Relaxed structures from a DFT study of N on O's site in amorphous InGaZnO4 of low density (5.53 g/cm³)

They can include metastable forms and reference structures, such as a clean host or a free molecule. Learned potentials proposed many of the starting structures, and made any amorphous part.

A periodic cell (Ga24In24NO95Zn24, charge +1), relaxed in r2SCAN:
168
Lattice="13.1141 0 0 0 13.1141 0 0 0 13.1141" pbc="T T T"
Zn 6.356 7.279 0.112
O 3.729 9.96 0.073
In 9.407 6.344 0.306
O 11.457 6.053 0.389
O 11.826 9.821 0.366
O 11.937 0.397 0.487
O 8.218 1.623 0.501
O 5.824 2.769 0.498
O 3.782 4.919 0.612
Zn 0.634 10.006 0.648
O 1.92 2.16 0.688
Zn 2.023 4.06 0.875
O 6.056 12.248 0.865
O 8.352 4.587 0.983
In 7.59 10.911 1.015
O 6.446 9.05 1.177
O 2.189 12.309 1.453
Ga 4.619 9.332 1.643
O 6.309 6.278 1.784
O 3.478 7.818 1.81
Ga 2.495 0.953 1.912
In 10.75 9.131 1.998
O 9.315 10.556 2.03
O 9.795 0.303 2.101
Zn 12.26 5.813 2.141
O 9.338 7.537 2.087
O 4.315 0.949 2.167
Ga 4.735 5.307 2.151
Ga 11.596 0.681 2.285
O 0.823 4.697 2.349
Ga 8.451 1.491 2.359
Zn 5.425 2.429 2.393
O 1.205 9.77 2.475
O 12.271 7.715 2.595
O 11.716 2.469 2.798
Ga 7.679 4.678 2.762
N 3.538 6.761 2.806
O 4.189 10.682 2.832
Ga 2.377 11.115 2.85
In 5.373 12.482 2.919
In 7.382 7.787 2.968
O 8.807 3.116 3.203
O 5.95 4.076 3.163
O 6.893 1.083 3.318
Zn 0.424 2.889 3.307
O 7.013 11.295 3.259
O 1.708 1.505 3.432
O 3.437 4.218 3.374
Ga 2.131 5.533 3.382
Ga 0.05 8.94 3.631
O 12.419 12.853 3.586
O 11.218 5.163 3.725
Ga 10.527 3.459 3.793
Zn 9.972 6.66 3.772
O 5.557 8.454 3.786
O 8.127 5.987 3.931
O 11.616 9.97 3.877
Zn 8.867 10.993 3.867
Ga 4.392 7.258 4.47
O 8.117 9.168 4.476
O 2.026 11.737 4.492
Ga 11.582 11.623 4.675
In 6.157 10.16 4.792
In 0.911 0.311 5.004
In 4.579 3.841 5.091
O 1.606 5.674 5.141
Ga 6.676 1.23 5.168
O 4.867 1.774 5.195
O 9.857 11.997 5.152
O 0.448 8.382 5.315
O 4.983 11.917 5.301
O 0.228 2.295 5.372
O 5.076 5.846 5.523
O 10.372 7.32 5.564
O 10.437 3.373 5.651
O 3.379 8.17 5.684
O 7.142 2.809 6.029
Ga 1.772 7.332 6.014
Zn 3.107 11.645 6.008
Zn 1.269 3.881 6.055
Zn 8.846 8.469 6.099
O 12.731 11.983 6.08
In 10.999 5.391 6.324
O 7.332 13.051 6.336
Zn 11.939 8.226 6.379
Zn 3.565 1.389 6.624
O 3.042 3.369 6.672
O 5.982 9.762 6.814
O 2.116 0.207 6.877
In 11.983 2.245 6.941
O 12.692 4.259 7.018
In 8.861 2.999 7.125
In 9.203 12.439 7.14
Zn 4.303 8.873 7.247
O 8.869 10.098 7.315
In 5.88 6.097 7.43
O 7.649 7.377 7.373
In 5.728 12.011 7.375
O 10.131 1.406 7.538
Zn 6.058 2.277 7.629
O 3.491 10.585 7.558
O 9.398 4.93 7.659
O 11.907 6.727 7.721
Ga 12.561 11.205 7.718
O 1.65 7.088 7.789
O 11.896 9.486 7.776
O 4.949 0.782 8.006
O 5.335 4.104 8.066
Zn 0.334 5.668 8.168
O 10.93 11.888 8.337
In 7.247 9.433 8.47
O 12.652 1.164 8.595
Ga 8.641 6.292 8.58
O 4.669 7.424 8.578
Zn 10.277 9.997 8.715
In 3.373 3.78 8.831
O 7.518 2.714 8.871
O 0.782 11.331 8.99
In 1.447 0.434 9.089
Ga 2.621 10.792 9.127
O 1.521 4.585 9.216
Zn 2.765 7.482 9.242
O 6.446 11.249 9.162
O 8.661 13.081 9.253
O 6.999 5.752 9.365
Zn 11.678 7.61 9.409
In 10.845 0.478 9.592
O 2.984 1.947 9.74
O 9.685 7.292 9.65
O 3.095 12.354 9.847
Ga 6.465 4.06 9.918
Zn 4.588 0.445 10.023
O 2.47 9.261 10.178
Ga 7.998 1.534 10.289
Zn 5.769 7.138 10.313
O 7.006 8.549 10.289
O 9.163 10.015 10.284
Zn 7.889 11.705 10.438
O 4.693 4.36 10.591
O 12.724 6.322 10.705
O 12.019 9.114 10.665
Ga 1.114 5.336 10.849
Zn 0.618 9.947 10.82
O 6.42 0.659 10.901
O 2.604 6.515 10.989
Ga 8.676 8.128 11.011
O 0.714 0.842 11.134
O 9.716 1.507 11.097
O 7.501 3.321 11.269
O 11.363 12.285 11.323
In 2.327 1.966 11.776
Ga 3.851 5.316 11.93
In 10.556 10.371 11.858
O 1.989 4.156 11.973
O 4.832 7.04 12.021
O 7.852 6.776 12.127
O 3.781 0.416 12.184
In 3.008 8.307 12.186
Ga 12.952 12.778 12.205
In 12.188 7.654 12.334
O 1.002 11.303 12.262
O 9.982 8.288 12.377
O 8.731 11.668 12.415
O 1.004 8.437 12.627
Zn 2.979 11.804 12.766
In 9.861 0.353 12.87
In 5.712 0.812 12.88
Ga 7.521 3.299 13.072

A periodic cell (Ga24In24NO95Zn24, charge +1), relaxed in HSE06:
168
Lattice="13.1141 0 0 0 13.1141 0 0 0 13.1141" pbc="T T T"
Zn 6.347 7.318 0.103
O 3.727 9.932 0.098
In 9.395 6.375 0.308
O 11.432 6.056 0.353
O 11.796 9.903 0.398
O 11.942 0.416 0.491
O 8.316 1.666 0.497
O 5.868 2.696 0.469
O 3.81 4.898 0.589
O 2.001 2.139 0.676
Zn 0.605 9.994 0.679
Zn 2.042 4.041 0.859
O 6.111 12.282 0.874
O 8.328 4.615 0.959
In 7.612 10.92 1.021
O 6.445 9.084 1.186
O 2.221 12.313 1.473
Ga 4.618 9.317 1.675
O 6.304 6.318 1.773
O 3.481 7.8 1.83
Ga 2.504 0.952 1.944
In 10.746 9.144 1.997
O 9.801 0.288 2.111
Ga 4.75 5.313 2.123
Zn 12.26 5.824 2.099
O 9.341 7.548 2.092
O 9.268 10.512 2.09
Ga 11.592 0.67 2.297
O 4.308 0.949 2.258
Ga 8.49 1.51 2.347
O 0.835 4.7 2.321
Zn 5.456 2.418 2.357
O 12.285 7.737 2.54
O 1.212 9.786 2.503
Ga 7.678 4.691 2.743
O 11.694 2.453 2.828
N 3.545 6.74 2.787
O 4.201 10.692 2.843
Ga 2.387 11.124 2.872
In 5.394 12.485 2.887
In 7.382 7.807 2.963
O 5.949 4.086 3.108
O 8.815 3.139 3.189
O 6.926 1.105 3.298
Zn 0.396 2.903 3.292
O 6.976 11.303 3.329
O 1.662 1.514 3.424
O 3.44 4.206 3.363
Ga 2.14 5.518 3.364
O 11.208 5.173 3.644
Ga 0.047 8.924 3.623
O 12.415 12.846 3.598
Ga 10.524 3.487 3.798
Zn 9.96 6.644 3.785
O 5.538 8.448 3.765
O 8.108 6.003 3.908
O 11.621 9.956 3.878
Zn 8.83 10.966 3.922
Ga 4.411 7.213 4.446
O 8.057 9.155 4.509
O 2.071 11.801 4.489
Ga 11.597 11.604 4.68
In 6.085 10.142 4.811
In 0.907 0.314 5.009
Ga 6.737 1.303 5.134
In 4.539 3.846 5.078
O 1.611 5.648 5.118
O 4.927 1.818 5.239
O 9.876 11.967 5.171
O 0.431 8.327 5.293
O 0.224 2.287 5.396
O 4.958 11.894 5.415
O 5.096 5.818 5.519
O 10.363 7.295 5.587
O 3.378 8.096 5.639
O 10.445 3.442 5.66
O 7.21 2.85 6.021
Ga 1.77 7.304 5.998
Zn 1.273 3.876 6.057
Zn 8.815 8.436 6.107
Zn 3.071 11.617 6.07
O 12.751 11.949 6.083
O 7.394 -0.001 6.292
In 10.993 5.406 6.398
Zn 11.943 8.227 6.388
Zn 3.588 1.379 6.635
O 3.049 3.363 6.681
O 5.898 9.743 6.832
O 2.115 0.222 6.882
In 12.007 2.267 6.967
O 12.698 4.265 7.037
In 8.891 3.027 7.147
In 9.243 12.488 7.12
Zn 4.235 8.831 7.229
O 8.822 10.086 7.315
In 5.838 12.102 7.341
In 5.853 6.094 7.439
O 7.617 7.345 7.376
O 10.158 1.437 7.52
O 3.107 10.327 7.468
Zn 6.079 2.333 7.587
O 9.414 4.936 7.729
O 11.929 6.737 7.737
Ga 12.553 11.195 7.728
O 1.675 7.057 7.772
O 11.861 9.492 7.783
O 4.998 0.819 7.999
O 5.327 4.119 8.083
Zn 0.351 5.667 8.188
O 10.924 11.905 8.321
In 7.191 9.434 8.436
O 12.658 1.176 8.614
Ga 8.612 6.3 8.608
O 4.65 7.404 8.586
Zn 10.229 10.022 8.694
In 3.377 3.758 8.841
O 7.527 2.731 8.865
O 0.722 11.347 9.046
In 1.45 0.421 9.083
Ga 2.542 10.743 9.106
O 6.451 11.277 9.111
O 1.548 4.582 9.228
O 8.678 13.101 9.216
Zn 2.74 7.479 9.262
O 6.984 5.755 9.387
Zn 11.665 7.612 9.42
In 10.864 0.476 9.591
O 9.668 7.327 9.639
O 2.989 1.929 9.74
O 3.124 12.321 9.694
Ga 6.46 4.063 9.92
Zn 4.597 0.41 9.986
O 2.438 9.25 10.221
Ga 8.016 1.546 10.267
Zn 5.767 7.17 10.309
O 7.015 8.574 10.258
O 9.172 10.049 10.309
Zn 7.905 11.722 10.4
O 4.69 4.346 10.598
O 12.736 6.303 10.702
O 12.019 9.103 10.691
O 6.464 0.62 10.876
Ga 1.118 5.308 10.862
Zn 0.6 9.962 10.86
O 2.59 6.506 11.023
Ga 8.684 8.171 11.007
O 0.752 0.815 11.139
O 9.73 1.497 11.073
O 7.494 3.306 11.259
O 11.376 12.297 11.324
In 2.35 1.942 11.77
Ga 3.864 5.328 11.921
In 10.568 10.385 11.867
O 1.979 4.122 11.971
O 4.82 7.06 12.012
O 3.807 0.363 12.13
O 7.858 6.839 12.132
In 2.978 8.306 12.206
Ga 12.957 12.782 12.215
In 12.186 7.633 12.316
O 0.999 11.306 12.298
O 9.997 8.308 12.377
O 8.763 11.683 12.449
O 0.979 8.42 12.668
In 5.727 0.778 12.817
Zn 2.98 11.78 12.803
In 9.886 0.366 12.859
Ga 7.551 3.288 13.059

A periodic cell (Ga24In24NO95Zn24, net moment 1 μB), relaxed in r2SCAN:
168
Lattice="13.1141 0 0 0 13.1141 0 0 0 13.1141" pbc="T T T"
Ga 7.29 3.437 0.004
O 5.514 3.027 0.31
O 11.46 6.041 0.436
In 9.407 6.321 0.371
O 11.829 9.854 0.389
O 11.956 0.437 0.495
O 7.88 1.693 0.565
O 3.566 5.271 0.595
Zn 0.641 10.069 0.611
O 2.107 2.29 0.727
Zn 1.904 4.196 0.852
O 6.064 12.245 0.882
O 3.775 8.255 1.036
O 6.544 9.245 0.975
O 8.193 4.648 1.061
Ga 4.75 9.875 1.063
In 7.715 11.032 1.076
O 2.241 12.319 1.312
Ga 4.322 6.615 1.625
O 6.154 6.52 1.656
Ga 2.586 0.929 1.841
O 9.748 0.447 1.943
In 10.773 9.142 2.04
O 4.422 1.098 2.087
Zn 4.685 3.111 2.063
O 9.33 7.565 2.121
O 9.428 10.658 2.127
Zn 12.264 5.821 2.212
Ga 11.562 0.667 2.28
Ga 8.332 1.535 2.374
O 0.782 4.618 2.439
O 1.264 9.778 2.412
O 12.349 7.737 2.515
O 4.261 10.765 2.622
Ga 2.445 11.144 2.734
O 11.719 2.443 2.823
Ga 7.582 4.564 2.872
In 7.319 7.796 2.925
In 5.438 12.599 2.948
O 8.832 3.107 3.219
O 6.979 11.203 3.246
O 1.651 1.318 3.341
Zn 0.446 2.762 3.305
O 6.027 3.76 3.297
N 3.416 6.432 3.258
O 7.084 0.825 3.501
O 3.322 3.756 3.496
Ga 2.124 5.149 3.617
Ga 0.14 8.924 3.59
O 12.335 12.811 3.584
Ga 10.537 3.431 3.809
O 11.172 5.165 3.769
Zn 9.861 6.622 3.808
O 8.015 5.99 3.897
O 5.536 8.289 3.912
O 11.682 9.903 3.924
Zn 8.794 10.957 3.951
O 2.056 11.642 4.431
O 8.091 9.12 4.477
Ga 4.475 7.055 4.672
Ga 11.546 11.567 4.683
In 6.073 10.083 4.752
In 0.921 0.204 4.974
In 4.792 3.644 5.035
O 9.838 11.945 5.2
Ga 6.731 1.136 5.254
O 4.91 1.582 5.328
O 1.527 5.5 5.312
O 0.494 8.273 5.256
O 4.981 11.843 5.282
O 0.261 2.193 5.382
O 5.158 5.634 5.645
O 10.358 7.281 5.568
O 10.441 3.315 5.665
O 3.422 8.021 5.815
Ga 1.776 7.225 6.036
Zn 3.117 11.617 5.977
O 7.133 2.745 6.108
Zn 8.827 8.431 6.103
O 12.723 11.951 6.063
Zn 1.301 3.707 6.191
In 11.024 5.337 6.314
Zn 11.961 8.194 6.327
O 7.324 12.981 6.478
Zn 3.572 1.322 6.732
O 3.098 3.273 6.743
O 6.022 9.732 6.824
O 2.12 0.119 6.882
In 11.972 2.149 6.925
O 12.672 4.15 7.073
In 8.87 2.958 7.178
In 9.2 12.362 7.208
Zn 4.343 8.865 7.295
O 8.926 10.044 7.346
O 7.67 7.341 7.4
In 5.688 11.926 7.412
O 10.124 1.342 7.546
In 5.934 6.001 7.494
O 3.583 10.633 7.592
Zn 6.081 2.15 7.725
O 9.416 4.899 7.661
O 11.92 6.688 7.686
O 11.937 9.453 7.738
Ga 12.574 11.183 7.708
O 1.586 7.1 7.818
O 4.939 0.682 8.139
Zn 0.335 5.611 8.133
O 5.387 4.001 8.184
O 10.953 11.846 8.368
In 7.298 9.42 8.492
O 12.638 1.134 8.627
Ga 8.685 6.268 8.593
O 4.688 7.364 8.572
In 3.374 3.755 8.842
Zn 10.34 9.942 8.761
O 7.559 2.658 8.925
O 0.816 11.358 8.943
In 1.431 0.418 9.143
Ga 2.633 10.799 9.13
O 1.541 4.616 9.231
Zn 2.776 7.442 9.219
O 6.469 11.206 9.199
O 8.696 13.064 9.336
O 7.046 5.702 9.382
Zn 11.735 7.586 9.387
In 10.826 0.463 9.613
O 9.739 7.286 9.637
O 2.919 1.929 9.713
Ga 6.431 4.025 9.94
Zn 4.601 0.425 10.143
O 2.447 9.234 10.092
O 3.063 12.283 10.052
Zn 5.822 7.123 10.246
O 7.073 8.514 10.297
O 9.186 10.009 10.316
Ga 7.993 1.531 10.381
Zn 7.839 11.731 10.511
O 4.633 4.34 10.623
O 11.986 9.135 10.633
O 12.699 6.362 10.732
Ga 1.104 5.4 10.842
Zn 0.625 9.875 10.828
O 6.479 0.608 11.028
O 2.599 6.566 10.996
Ga 8.757 8.123 11.014
O 0.748 0.878 11.187
O 9.723 1.57 11.151
O 7.456 3.344 11.315
O 11.352 12.33 11.334
In 2.33 2.09 11.774
Ga 3.866 5.415 11.893
O 4.916 7.05 11.917
In 10.575 10.403 11.871
O 1.849 4.187 11.992
O 3.838 0.614 12.116
O 7.942 6.745 12.102
In 3.07 8.44 12.133
O 0.947 11.329 12.196
Ga 12.938 12.814 12.213
Zn 2.912 11.981 12.326
In 12.179 7.681 12.372
O 10.019 8.295 12.419
O 8.782 11.714 12.441
O 1.007 8.53 12.527
O 3.914 10.339 12.588
In 9.845 0.423 12.88
In 5.704 0.924 13.038
Zn 6.47 7.49 13.07

A periodic cell (Ga24In24NO95Zn24, net moment 1 μB), relaxed in HSE06:
168
Lattice="13.1141 0 0 0 13.1141 0 0 0 13.1141" pbc="T T T"
Ga 7.334 3.42 0.014
O 5.575 2.973 0.357
O 11.441 6.055 0.41
In 9.397 6.332 0.381
O 11.806 9.88 0.398
O 11.929 0.444 0.483
O 7.968 1.701 0.559
O 3.581 5.277 0.561
Zn 0.616 10.067 0.619
O 2.164 2.288 0.727
Zn 1.918 4.191 0.836
O 6.512 9.298 0.913
O 6.126 12.316 0.894
O 3.751 8.246 1.02
Ga 4.721 9.862 1.05
O 8.191 4.656 1.075
In 7.712 11.031 1.058
O 2.228 12.327 1.313
Ga 4.33 6.618 1.599
O 6.157 6.574 1.644
Ga 2.576 0.927 1.861
O 9.75 0.408 1.959
In 10.76 9.135 2.027
Zn 4.721 3.046 2.103
O 9.321 7.56 2.13
O 9.389 10.615 2.121
O 4.396 1.07 2.155
Zn 12.267 5.82 2.177
Ga 11.556 0.656 2.277
Ga 8.351 1.509 2.38
O 0.802 4.622 2.428
O 1.256 9.786 2.42
O 12.338 7.742 2.492
O 4.253 10.782 2.59
Ga 2.437 11.152 2.731
O 11.702 2.422 2.838
Ga 7.603 4.533 2.891
In 5.456 12.588 2.928
In 7.328 7.758 2.965
O 8.839 3.084 3.224
N 3.437 6.421 3.244
O 1.603 1.315 3.33
Zn 0.424 2.771 3.291
O 6.028 3.779 3.324
O 6.963 11.19 3.255
O 7.083 0.827 3.501
O 3.326 3.743 3.516
Ga 2.141 5.136 3.608
Ga 0.123 8.92 3.576
O 12.329 12.801 3.578
O 11.167 5.154 3.695
Ga 10.539 3.437 3.817
Zn 9.878 6.601 3.814
O 8.026 5.968 3.901
O 5.547 8.286 3.924
O 11.671 9.9 3.905
Zn 8.788 10.936 3.944
O 2.07 11.669 4.421
O 8.082 9.102 4.489
Ga 4.483 7.052 4.672
Ga 11.546 11.558 4.672
In 6.074 10.078 4.761
In 0.91 0.204 4.97
In 4.774 3.656 5.042
O 0.483 8.252 5.233
O 9.839 11.921 5.199
Ga 6.755 1.147 5.255
O 1.546 5.498 5.298
O 4.987 11.829 5.309
O 4.949 1.623 5.391
O 0.254 2.185 5.401
O 10.362 7.246 5.588
O 10.449 3.365 5.676
O 5.151 5.636 5.658
O 3.416 8.014 5.794
Ga 1.774 7.224 6.018
Zn 3.112 11.627 5.982
O 12.728 11.935 6.046
O 7.191 2.731 6.12
Zn 8.821 8.403 6.11
Zn 1.304 3.706 6.183
Zn 11.972 8.185 6.339
In 11.011 5.337 6.382
O 7.337 12.974 6.467
Zn 3.57 1.329 6.755
O 3.092 3.276 6.766
O 6.014 9.719 6.822
O 2.116 0.127 6.871
In 11.988 2.165 6.946
O 12.68 4.155 7.088
In 8.89 2.964 7.204
In 9.21 12.373 7.189
Zn 4.327 8.865 7.28
O 8.921 10.028 7.347
O 7.654 7.305 7.399
In 5.701 11.936 7.399
O 10.144 1.357 7.529
In 5.914 5.995 7.509
O 3.56 10.618 7.593
Zn 6.091 2.163 7.711
O 9.426 4.887 7.724
O 11.933 6.69 7.701
O 11.927 9.464 7.729
Ga 12.569 11.184 7.693
O 1.593 7.112 7.798
O 4.955 0.682 8.141
Zn 0.358 5.618 8.134
O 5.379 4.004 8.2
O 10.948 11.86 8.341
In 7.29 9.427 8.47
O 12.635 1.143 8.642
Ga 8.661 6.264 8.616
O 4.67 7.361 8.566
Zn 10.333 9.958 8.754
O 7.558 2.668 8.933
In 3.375 3.742 8.854
O 0.805 11.368 8.928
Ga 2.613 10.796 9.123
In 1.418 0.415 9.156
O 1.583 4.656 9.238
Zn 2.755 7.436 9.228
O 6.482 11.212 9.171
O 8.71 13.076 9.315
O 7.027 5.702 9.394
Zn 11.722 7.564 9.407
In 10.829 0.455 9.609
O 9.728 7.289 9.635
O 2.896 1.931 9.717
Ga 6.431 4.025 9.951
O 3.042 12.282 10.038
Zn 4.588 0.413 10.128
O 2.424 9.235 10.094
Zn 5.822 7.16 10.227
O 7.099 8.521 10.266
O 9.198 10.024 10.328
Ga 8.003 1.535 10.372
Zn 7.865 11.729 10.482
O 4.634 4.338 10.636
O 11.978 9.13 10.637
O 12.706 6.358 10.739
Zn 0.609 9.883 10.84
Ga 1.101 5.387 10.858
O 6.495 0.61 11.016
O 2.592 6.564 11.02
Ga 8.772 8.139 11.012
O 9.729 1.555 11.14
O 0.754 0.869 11.199
O 7.454 3.344 11.323
O 11.36 12.322 11.31
In 2.321 2.082 11.779
Ga 3.905 5.461 11.877
O 4.92 7.09 11.899
In 10.579 10.415 11.876
O 1.768 4.146 11.998
O 3.848 0.615 12.099
O 7.954 6.779 12.113
In 3.037 8.451 12.132
O 0.927 11.335 12.205
Ga 12.918 12.818 12.21
Zn 2.893 11.989 12.337
In 12.166 7.68 12.359
O 10.027 8.31 12.42
O 8.8 11.725 12.449
O 0.983 8.53 12.533
O 3.882 10.338 12.586
In 9.826 0.441 12.887
In 5.718 0.924 12.991
Zn 6.476 7.539 13.059

A periodic cell (Ga24In24NO95Zn24, charge -1), relaxed in r2SCAN:
168
Lattice="13.1141 0 0 0 13.1141 0 0 0 13.1141" pbc="T T T"
O 5.586 2.97 0.369
In 9.422 6.393 0.391
N 4.454 7.898 0.443
O 11.817 9.914 0.432
O 11.943 0.489 0.542
O 11.475 6.077 0.45
O 7.975 1.726 0.554
O 2.222 2.246 0.632
Zn 0.622 10.153 0.648
O 3.547 5.045 0.764
Zn 1.746 4.071 0.912
O 6.179 12.316 0.941
O 8.241 4.678 0.994
Ga 4.89 9.704 1.032
O 6.753 9.268 1.181
In 7.816 11.099 1.208
O 2.264 12.286 1.304
Ga 4.376 6.46 1.632
Ga 2.557 0.91 1.824
O 6.234 6.275 1.826
O 9.735 0.503 2.014
O 4.38 1.062 2.125
Zn 4.624 3.087 2.056
In 10.818 9.181 2.11
Zn 12.271 5.861 2.24
O 9.392 7.602 2.155
Ga 11.548 0.711 2.337
O 9.508 10.716 2.292
Ga 8.324 1.623 2.411
O 1.365 9.72 2.393
O 0.795 4.651 2.509
O 12.413 7.767 2.513
O 4.355 10.654 2.586
Ga 2.556 11.094 2.695
Ga 7.411 4.76 2.756
O 11.686 2.494 2.869
In 7.354 7.88 2.872
In 5.462 12.623 2.965
O 1.488 1.281 3.226
O 8.763 3.233 3.196
O 3.418 6.512 3.233
O 5.979 3.776 3.28
Zn 0.403 2.811 3.401
O 7.004 11.277 3.357
O 7.074 0.907 3.535
O 3.278 3.626 3.552
Ga 2.256 5.116 3.594
Ga 0.224 8.92 3.604
O 12.297 12.836 3.645
Ga 10.462 3.502 3.793
O 11.178 5.211 3.796
Zn 9.834 6.635 3.847
O 7.999 6.057 3.897
O 5.526 8.242 3.859
O 11.774 9.897 3.964
Zn 8.783 10.954 4.089
O 2.107 11.638 4.368
O 8.053 9.128 4.527
Ga 4.515 7.007 4.665
In 6.008 10.05 4.722
Ga 11.571 11.549 4.725
In 0.949 0.181 4.945
In 4.806 3.584 5.031
Ga 6.703 1.195 5.3
O 4.866 1.515 5.322
O 1.658 5.513 5.28
O 0.522 8.258 5.284
O 4.942 11.802 5.302
O 9.884 11.907 5.297
O 0.314 2.183 5.406
O 10.348 7.315 5.597
O 10.425 3.347 5.657
O 5.126 5.592 5.697
O 3.46 7.993 5.784
Ga 1.817 7.215 6.05
Zn 3.079 11.571 5.987
Zn 8.78 8.42 6.149
O 12.798 11.874 6.078
O 6.996 2.833 6.175
Zn 1.346 3.732 6.156
In 11.022 5.359 6.321
Zn 11.966 8.202 6.328
O 7.345 13.002 6.448
O 2.127 0.069 6.841
Zn 3.577 1.289 6.789
O 3.127 3.262 6.758
O 6.002 9.723 6.814
In 11.984 2.17 6.917
O 12.712 4.176 7.031
In 8.855 2.97 7.146
In 9.205 12.393 7.25
Zn 4.351 8.819 7.298
O 7.644 7.34 7.445
O 8.888 10.044 7.404
In 5.716 11.948 7.354
O 10.147 1.339 7.486
In 5.93 5.937 7.566
O 3.495 10.531 7.575
O 9.436 4.919 7.662
O 11.918 6.695 7.713
Ga 12.563 11.134 7.723
O 1.636 7.068 7.833
O 11.897 9.415 7.784
Zn 6.067 2.266 7.923
O 4.983 0.694 8.168
Zn 0.319 5.626 8.164
O 10.979 11.833 8.395
O 5.271 4.067 8.547
In 7.237 9.422 8.514
O 12.618 1.15 8.642
Ga 8.68 6.252 8.635
O 4.696 7.358 8.62
O 7.705 2.566 8.839
Zn 10.287 9.978 8.818
In 3.22 3.665 8.86
O 0.796 11.297 8.985
Ga 2.633 10.724 9.145
In 1.358 0.331 9.184
O 6.404 11.234 9.18
O 1.488 4.673 9.321
Zn 2.798 7.39 9.271
O 8.745 13.023 9.33
O 7.071 5.657 9.389
Zn 11.698 7.669 9.382
O 2.778 1.79 9.538
In 10.827 0.476 9.624
O 9.686 7.343 9.675
Zn 4.655 0.27 10.114
O 2.403 9.18 10.139
O 3.07 12.19 10.078
Ga 8.004 1.577 10.344
Zn 5.856 7.109 10.288
Ga 6.048 4.284 10.378
O 6.972 8.575 10.362
O 9.112 10.058 10.385
Zn 7.769 11.802 10.522
O 12.728 6.503 10.738
O 11.937 9.225 10.65
Zn 0.565 9.98 10.829
O 4.113 3.647 10.913
Ga 1.093 5.502 10.918
O 6.604 0.487 11.032
O 9.714 1.602 11.148
O 2.74 6.535 11.1
Ga 8.704 8.207 11.062
O 0.826 0.908 11.242
O 7.306 3.3 11.283
O 11.385 12.387 11.349
O 5.434 5.739 11.541
In 2.506 2.142 11.666
In 10.555 10.481 11.915
O 3.941 0.58 12.028
Ga 3.715 5.101 12.016
O 1.692 4.253 12.097
O 7.91 6.884 12.197
In 2.974 8.494 12.179
O 0.927 11.374 12.219
Ga 12.948 12.897 12.255
In 12.147 7.753 12.4
O 10.029 8.338 12.434
Zn 2.923 12.006 12.355
O 8.85 11.754 12.548
O 0.961 8.575 12.588
O 3.857 10.364 12.725
In 9.83 0.506 12.924
In 5.769 0.912 13.005
Ga 7.336 3.435 13.11
Zn 6.281 7.239 13.063
